Relaxed structures: P42/mnm FeGa3(001) on F-43m InP(100)

1 cell of FeGa3(001) on 2 of InP(100), with [010] along [001]; the film is strained by −4.6% and −4.6% in the plane and +5.1% along its normal. The learned potential PET-MAD placed the film on the substrate, for up to three pairs of terminations. DFT then relaxed up to 6 Å on each side of the interface, with the rest of the substrate held and the rest of the film rigid, and the same atoms of each slab alone.

The interface (14 Fe, 42 Ga, 16 In and 16 P atoms), relaxed in r2SCAN+rVV10:
88
Lattice="4.162 4.162 0 -4.162 4.162 0 0 0 61.44" pbc="T T F"
P 0.004 6.188 6.917
In -1.606 6.25 8.739
In 1.603 6.253 8.749
P 2.081 4.167 10.147
P -2.086 4.17 10.15
In -0.003 0.025 11.646
In -0.002 4.137 11.642
P 0 2.081 13.11
P 0 6.243 13.11
In -2.081 2.081 14.582
In 2.081 2.081 14.582
P -2.081 4.162 16.053
P 2.081 4.162 16.053
In 0 0 17.525
In 0 4.162 17.525
P 0 2.081 18.996
P 0 6.243 18.996
In -2.081 2.081 20.468
In 2.081 2.081 20.468
P -2.081 4.162 21.939
P 2.081 4.162 21.939
In 0 0 23.411
In 0 4.162 23.411
P 0 2.081 24.882
P 0 6.243 24.882
In -2.075 6.242 26.32
In -2.078 2.08 26.39
P 2.1 4.112 27.824
P -2.062 4.21 27.825
In -4.152 4.164 29.325
In 0.01 4.158 29.326
Ga 0.904 6.242 30.8
P -0.238 2.08 30.864
Ga -1.282 6.241 31.829
Ga -2.783 4.015 32.473
Ga 1.379 4.307 32.472
Fe -1.552 2.08 32.685
Fe 0.833 2.08 32.807
Ga -0.422 0.718 34.364
Ga -0.42 3.442 34.364
Ga 0.99 6.241 34.522
Ga -1.757 6.243 34.596
Ga -2.461 4.146 36.126
Ga 1.702 4.177 36.131
Fe -0.385 4.953 36.147
Fe -0.385 7.531 36.147
Ga -1.714 6.242 37.755
Ga 0.938 6.244 37.764
Ga -0.378 0.752 37.912
Ga -0.385 3.4 37.906
Fe -1.655 2.08 39.534
Fe 0.892 2.078 39.538
Ga -2.459 4.161 39.531
Ga 1.697 4.161 39.528
Ga -0.38 0.753 41.157
Ga -0.382 3.405 41.157
Ga -1.709 6.241 41.312
Ga 0.94 6.245 41.305
Ga -2.464 4.16 42.928
Ga 1.703 4.168 42.928
Fe -0.383 4.966 42.932
Fe -0.381 7.516 42.931
Ga -1.714 6.242 44.549
Ga 0.938 6.244 44.558
Ga -0.378 0.752 44.706
Ga -0.385 3.4 44.7
Fe -1.655 2.08 46.328
Fe 0.892 2.078 46.332
Ga -2.459 4.161 46.325
Ga 1.697 4.161 46.322
Ga -0.38 0.753 47.951
Ga -0.382 3.405 47.951
Ga -1.709 6.241 48.106
Ga 0.94 6.245 48.099
Ga -2.462 4.159 49.73
Ga 1.7 4.16 49.723
Fe -0.38 4.983 49.73
Fe -0.38 7.501 49.727
Ga -1.728 6.242 51.391
Ga 0.97 6.235 51.388
Ga -0.384 0.67 51.514
Ga -0.38 3.494 51.524
Fe -1.531 2.079 53.096
Fe 0.77 2.078 53.094
Ga -2.478 4.153 53.348
Ga 1.71 4.154 53.357
Ga -1.617 6.225 54.628
Ga 0.85 6.23 54.627

The strained slab of P42/mnm FeGa3(001) alone (14 Fe and 42 Ga atoms), relaxed in r2SCAN+rVV10:
56
Lattice="4.162 4.162 0 -4.162 4.162 0 0 0 38.4" pbc="T T F"
Ga -1.475 6.23 7.557
Ga 0.963 6.231 7.559
Ga -2.342 4.153 8.747
Ga 1.835 4.153 8.745
Fe -1.39 2.075 9.062
Fe 0.881 2.075 9.062
Ga -0.256 0.643 10.606
Ga -0.254 3.514 10.601
Ga -1.609 6.239 10.78
Ga 1.099 6.237 10.78
Ga -2.335 4.155 12.42
Ga 1.827 4.16 12.426
Fe -0.255 4.953 12.408
Fe -0.255 7.524 12.409
Ga -1.585 6.238 14.024
Ga 1.067 6.241 14.033
Ga -0.249 0.749 14.181
Ga -0.257 3.396 14.175
Fe -1.527 2.077 15.803
Fe 1.02 2.074 15.807
Ga -2.331 4.158 15.8
Ga 1.826 4.158 15.797
Ga -0.251 0.75 17.426
Ga -0.253 3.402 17.427
Ga -1.58 6.238 17.581
Ga 1.069 6.242 17.574
Ga -2.335 4.157 19.197
Ga 1.832 4.165 19.197
Fe -0.254 4.963 19.201
Fe -0.252 7.513 19.2
Ga -1.585 6.238 20.818
Ga 1.067 6.241 20.827
Ga -0.249 0.749 20.975
Ga -0.257 3.396 20.969
Fe -1.527 2.077 22.597
Fe 1.02 2.074 22.601
Ga -2.331 4.158 22.594
Ga 1.826 4.158 22.591
Ga -0.251 0.75 24.22
Ga -0.253 3.402 24.221
Ga -1.58 6.238 24.375
Ga 1.069 6.242 24.368
Ga -2.333 4.156 25.999
Ga 1.829 4.157 25.992
Fe -0.252 4.979 25.999
Fe -0.252 7.498 25.996
Ga -1.599 6.239 27.66
Ga 1.099 6.232 27.657
Ga -0.255 0.667 27.784
Ga -0.252 3.491 27.793
Fe -1.402 2.076 29.365
Fe 0.899 2.074 29.364
Ga -2.349 4.15 29.617
Ga 1.839 4.151 29.626
Ga -1.488 6.221 30.897
Ga 0.979 6.227 30.896

The interface (14 Fe, 42 Ga, 16 In and 16 P atoms), relaxed in r2SCAN+rVV10:
88
Lattice="4.162 4.162 0 -4.162 4.162 0 0 0 60.48" pbc="T T F"
In -0.001 0.005 7.038
P 0.001 2.387 7.245
P 0.001 5.946 7.243
In -2.08 6.242 8.798
In 2.078 6.242 8.799
P -2.088 4.161 10.287
P 2.088 4.16 10.287
In 0 0 11.75
In 0 4.162 11.75
P 0 2.081 13.222
P 0 6.243 13.222
In -2.081 2.081 14.693
In 2.081 2.081 14.693
P -2.081 4.162 16.165
P 2.081 4.162 16.165
In 0 0 17.636
In 0 4.162 17.636
P 0 2.081 19.108
P 0 6.243 19.108
In -2.081 2.081 20.579
In 2.081 2.081 20.579
P -2.081 4.162 22.051
P 2.081 4.162 22.051
In 0 0 23.522
In 0 4.162 23.522
P -0.001 2.094 24.951
P 0 6.23 25.032
In -2.024 2.103 26.463
In 2.023 2.103 26.463
P -2.237 4.174 27.956
P 2.235 4.174 27.955
In -0.001 4.569 29.279
Ga -0.001 7.768 29.404
Ga -0.002 2.107 30.193
Ga -1.996 5.228 31.392
Ga 1.992 5.228 31.393
Fe -0.002 6.294 31.443
Fe -0.002 0.35 31.651
Ga -2.801 3.27 33.179
Ga 2.798 3.268 33.179
Ga -0.003 4.679 33.316
Ga -0.001 1.964 33.365
Ga -2.07 5.397 34.944
Ga 2.068 5.396 34.939
Fe -1.289 3.311 34.951
Fe 1.284 3.311 34.951
Ga -0.002 1.982 36.56
Ga 0 4.634 36.569
Ga -2.844 3.31 36.71
Ga 2.832 3.318 36.717
Fe -0.004 0.425 38.342
Ga -2.083 5.393 38.333
Ga 2.079 5.399 38.335
Fe -0.001 6.202 38.338
Ga -2.838 3.314 39.962
Ga 2.834 3.316 39.962
Ga -0.002 1.987 40.117
Ga 0.002 4.636 40.109
Fe -1.278 3.313 41.736
Fe 1.273 3.315 41.736
Ga -2.075 5.399 41.732
Ga 2.079 5.394 41.733
Ga -0.002 1.982 43.354
Ga 0 4.634 43.363
Ga -2.844 3.31 43.504
Ga 2.832 3.318 43.511
Fe -0.004 0.425 45.136
Ga -2.083 5.393 45.127
Ga 2.079 5.399 45.129
Fe -0.001 6.202 45.132
Ga -2.838 3.314 46.756
Ga 2.834 3.316 46.756
Ga -0.002 1.987 46.911
Ga 0.002 4.636 46.903
Fe -1.258 3.315 48.537
Fe 1.258 3.316 48.523
Ga -2.077 5.4 48.533
Ga 2.05 5.407 48.544
Ga -0.022 1.953 50.181
Ga -0.02 4.659 50.213
Ga -2.725 3.321 50.344
Ga 2.824 3.314 50.257
Fe 0.01 0.284 51.838
Fe 0.011 6.245 51.965
Ga -2.362 5.885 52.222
Ga 2.113 5.277 52.266
Ga -0.457 4.335 53.225
Ga -2.805 3.398 53.465

The strained slab of P42/mnm FeGa3(001) alone (14 Fe and 42 Ga atoms), relaxed in r2SCAN+rVV10:
56
Lattice="4.162 4.162 0 -4.162 4.162 0 0 0 38.4" pbc="T T F"
Ga 2.817 3.24 7.52
Ga 0.494 2.305 7.692
Ga 2.029 5.481 8.735
Ga -1.835 4.983 8.808
Fe -0.022 0.431 8.974
Fe -0.029 6.325 9.13
Ga -2.804 3.319 10.628
Ga 2.764 3.31 10.649
Ga 0.007 1.99 10.778
Ga 0.021 4.678 10.807
Fe -1.284 3.325 12.419
Fe 1.292 3.328 12.414
Ga -2.094 5.395 12.408
Ga 2.084 5.412 12.407
Ga -0.002 1.997 14.027
Ga 0 4.649 14.036
Ga -2.844 3.325 14.178
Ga 2.832 3.333 14.184
Fe -0.004 0.441 15.81
Ga -2.083 5.408 15.8
Ga 2.079 5.414 15.803
Fe -0.001 6.217 15.806
Ga -2.838 3.329 17.429
Ga 2.834 3.331 17.429
Ga -0.003 2.002 17.584
Ga 0.001 4.651 17.577
Fe -1.278 3.328 19.204
Fe 1.272 3.33 19.203
Ga -2.075 5.414 19.2
Ga 2.078 5.409 19.2
Ga -0.002 1.997 20.821
Ga 0 4.649 20.83
Ga -2.844 3.325 20.972
Ga 2.832 3.333 20.978
Fe -0.004 0.441 22.604
Ga -2.083 5.408 22.594
Ga 2.079 5.414 22.597
Fe -0.001 6.217 22.6
Ga -2.838 3.329 24.223
Ga 2.834 3.331 24.223
Ga -0.003 2.002 24.378
Ga 0.001 4.651 24.371
Fe -1.259 3.33 26.004
Fe 1.258 3.331 25.99
Ga -2.077 5.415 26.001
Ga 2.05 5.422 26.012
Ga -0.022 1.968 27.648
Ga 2.824 3.329 27.725
Ga -0.02 4.673 27.68
Ga -2.725 3.336 27.811
Fe 0.01 0.299 29.306
Fe 0.01 6.26 29.432
Ga 2.113 5.292 29.733
Ga -2.362 5.9 29.689
Ga -0.457 4.35 30.693
Ga -2.805 3.413 30.932

The interface (14 Fe, 42 Ga, 16 In and 16 P atoms), relaxed in r2SCAN+rVV10:
88
Lattice="4.162 4.162 0 -4.162 4.162 0 0 0 60.48" pbc="T T F"
In -0.001 0.005 7.046
P 0.001 2.387 7.253
P 0.001 5.946 7.251
In -2.08 6.242 8.806
In 2.078 6.242 8.807
P -2.088 4.161 10.294
P 2.088 4.16 10.295
In 0 0 11.758
In 0 4.162 11.758
P 0 2.081 13.229
P 0 6.243 13.229
In -2.081 2.081 14.701
In 2.081 2.081 14.701
P -2.081 4.162 16.172
P 2.081 4.162 16.172
In 0 0 17.644
In 0 4.162 17.644
P 0 2.081 19.115
P 0 6.243 19.115
In -2.081 2.081 20.587
In 2.081 2.081 20.587
P -2.081 4.162 22.058
P 2.081 4.162 22.058
In 0 0 23.53
In 0 4.162 23.53
P 0.002 2.092 25.037
P 0.002 6.234 24.96
In -2.023 6.249 26.47
In 2.028 6.249 26.47
P -2.159 4.172 27.961
P 2.167 4.172 27.961
In 0.005 3.5 29.292
Ga 0.005 0.267 29.381
Ga 0.006 6.32 30.376
Ga -2.176 5.067 31.36
Ga 2.19 5.068 31.359
Fe 0.007 1.99 31.458
Fe 0.007 4.431 31.7
Ga -1.356 3.159 33.199
Ga 1.372 3.161 33.198
Ga 0.007 0.415 33.347
Ga 0.009 6.03 33.406
Fe -2.864 3.208 34.984
Fe 2.88 3.208 34.984
Ga -2.086 5.294 34.959
Ga 2.105 5.295 34.965
Ga 0.011 0.369 36.598
Ga 0.008 6.041 36.589
Ga -1.319 3.215 36.746
Ga 1.328 3.208 36.739
Fe 0.009 1.938 38.367
Fe 0.006 4.485 38.371
Ga -2.072 5.296 38.364
Ga 2.09 5.29 38.362
Ga -1.318 3.213 39.991
Ga 1.334 3.211 39.991
Ga 0.012 0.371 40.138
Ga 0.008 6.046 40.146
Fe -2.879 3.212 41.765
Fe 2.894 3.21 41.765
Ga -2.073 5.291 41.762
Ga 2.097 5.296 41.761
Ga 0.011 0.369 43.392
Ga 0.008 6.041 43.383
Ga -1.319 3.215 43.539
Ga 1.328 3.208 43.533
Fe 0.009 1.938 45.161
Fe 0.006 4.485 45.165
Ga -2.072 5.296 45.158
Ga 2.09 5.29 45.156
Ga -1.318 3.213 46.785
Ga 1.334 3.211 46.785
Ga 0.012 0.371 46.932
Ga 0.008 6.046 46.94
Fe -2.894 3.213 48.56
Fe 2.911 3.213 48.564
Ga -2.074 5.293 48.563
Ga 2.088 5.293 48.557
Ga 0.002 0.402 50.222
Ga 0.009 6.027 50.224
Ga -1.401 3.209 50.348
Ga 1.422 3.213 50.358
Fe 0.008 2.062 51.929
Fe 0.006 4.363 51.928
Ga -2.08 5.277 52.181
Ga 2.083 5.303 52.191
Ga -0.004 0.281 53.461
Ga -0.009 6.138 53.461
